Relaxed surfaces of BaSrSiNbO6 (F-43m)

Miller indices refer to the conventional cell with roughly a = 7.8 Å. A slab's termination, or an adsorbate's site, needn't be the most stable one. Unless it was free, the lattice is the bulk crystal's, which may come from another functional.

A (111) slab (6 Ba, 6 Nb, 36 O, 6 Si and 6 Sr atoms, net moment 1.8 μB), relaxed in PBEsol with the first 22 atoms held:
60
Lattice="5.4825 0 0 0 9.4959 0 0 0 29.2292" pbc="T T F"
Si 0 0 12.376
Si 2.741 4.748 12.376
O 1.287 0.743 13.427
O 4.196 0.743 13.427
O 2.741 3.262 13.427
O 1.455 5.491 13.427
O 4.028 5.491 13.427
O 0 8.01 13.427
Ba 0 3.165 13.496
Ba 2.741 7.913 13.496
Nb 2.741 1.583 14.615
Nb 0 6.331 14.615
Sr 0 0 15.734
Sr 2.741 4.748 15.734
O 1.287 2.423 15.802
O 4.196 2.423 15.802
O 0 4.651 15.802
O 1.455 7.17 15.802
O 4.028 7.17 15.802
O 2.741 9.399 15.802
Si 0 3.165 16.853
Si 2.741 7.913 16.853
Si 2.741 1.583 8.174
Ba 2.741 4.895 8.736
Ba 0 9.325 8.832
O 0 4.656 9.038
O 2.741 0.099 9.072
O 1.455 2.294 9.072
O 4.027 2.294 9.072
O 1.384 7.135 9.116
O 4.098 7.135 9.116
Nb 0 3.197 10.12
Nb 2.741 7.875 10.122
Sr 0 6.337 11.141
O 0 1.478 11.336
Sr 2.741 1.56 11.327
O 1.458 3.997 11.311
O 4.025 3.997 11.311
O 2.741 6.223 11.335
O 1.281 8.77 11.344
O 4.202 8.77 11.344
Ba 2.741 1.589 17.921
O 0 1.684 17.895
O 1.287 3.898 17.88
O 4.196 3.898 17.88
O 2.741 6.427 17.899
O 1.449 8.671 17.918
O 4.034 8.671 17.918
Ba 0 6.335 18.04
Nb 2.741 4.768 19.174
Nb 0 9.475 19.176
Sr 0 3.349 20.14
O 1.44 0.868 20.229
O 4.042 0.868 20.229
O 2.741 3.066 20.229
O 1.388 5.501 20.163
O 4.094 5.501 20.163
Sr 2.741 7.743 20.236
O 0 8.002 20.218
Si 2.741 1.58 21.138

A (111) slab (3 Ba, 3 Nb, 18 O, 3 Si and 3 Sr atoms, net moment 1 μB), relaxed in PBEsol with the first 10 atoms held:
30
Lattice="5.4825 0 0 -2.7412 4.748 0 0 0 28.1788" pbc="T T F"
Ba 0 0 12.445
O 2.741 0.097 12.376
O 1.455 2.325 12.376
O 4.028 2.325 12.376
Nb 0 3.165 13.564
Sr 2.741 1.583 14.683
O 0 1.486 14.752
O -1.455 4.005 14.752
O 1.455 4.005 14.752
Si 0 0 15.802
Ba 2.741 1.583 7.6
O 0 1.598 7.967
O -1.357 3.949 7.967
O 1.357 3.949 7.967
Nb 0 0 8.86
Sr 0 3.165 9.89
O 1.447 0.835 10.295
O 4.036 0.835 10.295
O 2.741 3.078 10.295
Si 2.741 1.583 11.103
O 1.283 0.741 16.877
O 4.199 0.741 16.877
Ba 0 3.165 16.896
O 2.741 3.266 16.877
Nb 2.741 1.583 18.1
Sr 0 0 19.091
O -1.295 2.418 19.227
O 1.295 2.418 19.227
O 0 4.661 19.227
Si 0 3.165 20.15

A (331) slab (6 Ba, 6 Nb, 36 O, 6 Si and 6 Sr atoms, net moment 1.9 μB), relaxed in PBEsol with the first 21 atoms held:
60
Lattice="5.4825 0 0 2.7412 11.9487 0 0 0 27.5255" pbc="T T F"
Si 2.741 3.144 11.984
Ba 5.482 1.258 12.429
O 2.741 1.374 12.401
O 4.196 7.251 12.511
O 6.769 7.251 12.511
Nb 5.482 11.32 12.873
O 1.455 3.44 13.236
O 4.028 3.44 13.236
O 5.482 9.317 13.345
Sr 2.741 9.433 13.318
Si 5.482 7.547 13.763
Ba 2.741 5.66 14.207
O 5.482 5.776 14.18
O 4.028 11.654 14.289
O 6.937 11.654 14.289
Nb 5.482 3.773 14.652
O 4.196 7.842 15.015
O 6.769 7.842 15.015
O 5.482 1.771 15.124
Sr 2.741 1.887 15.097
Si 0 0 15.542
O 1.424 2.213 8.064
O 4.058 2.213 8.064
Ba 2.741 4.351 8.438
Si 5.482 6.196 8.664
O 5.482 4.501 8.905
Nb 5.482 2.474 9.144
Sr 2.741 0.891 9.678
O 4.188 6.524 9.789
O 6.777 6.524 9.789
O 5.482 0.626 9.877
Si 2.741 10.861 10.24
Ba 5.482 8.869 10.476
O 1.469 2.897 10.758
O 4.014 2.897 10.758
O 2.741 8.759 10.859
Nb 2.741 6.904 11.112
O 4.069 10.99 11.41
O 6.896 10.99 11.41
Sr 5.482 4.902 11.546
O 2.741 4.952 11.63
O 2.741 10.177 15.986
O 1.407 4.089 16.12
O 4.076 4.089 16.12
Ba 5.482 10.101 16.098
Nb 2.741 8.256 16.559
O 1.307 0.372 16.766
O 4.175 0.372 16.766
Sr 5.482 6.571 16.865
Si 2.741 4.458 17.045
O 2.741 6.098 17.039
O 4.108 8.395 17.729
O 6.857 8.395 17.729
Ba 5.482 2.586 18.215
O 2.741 3.484 18.305
Nb 2.741 0.479 18.454
O 5.482 10.636 18.697
Sr 2.741 10.825 18.819
O 1.306 0.91 19.484
O 4.177 0.91 19.484
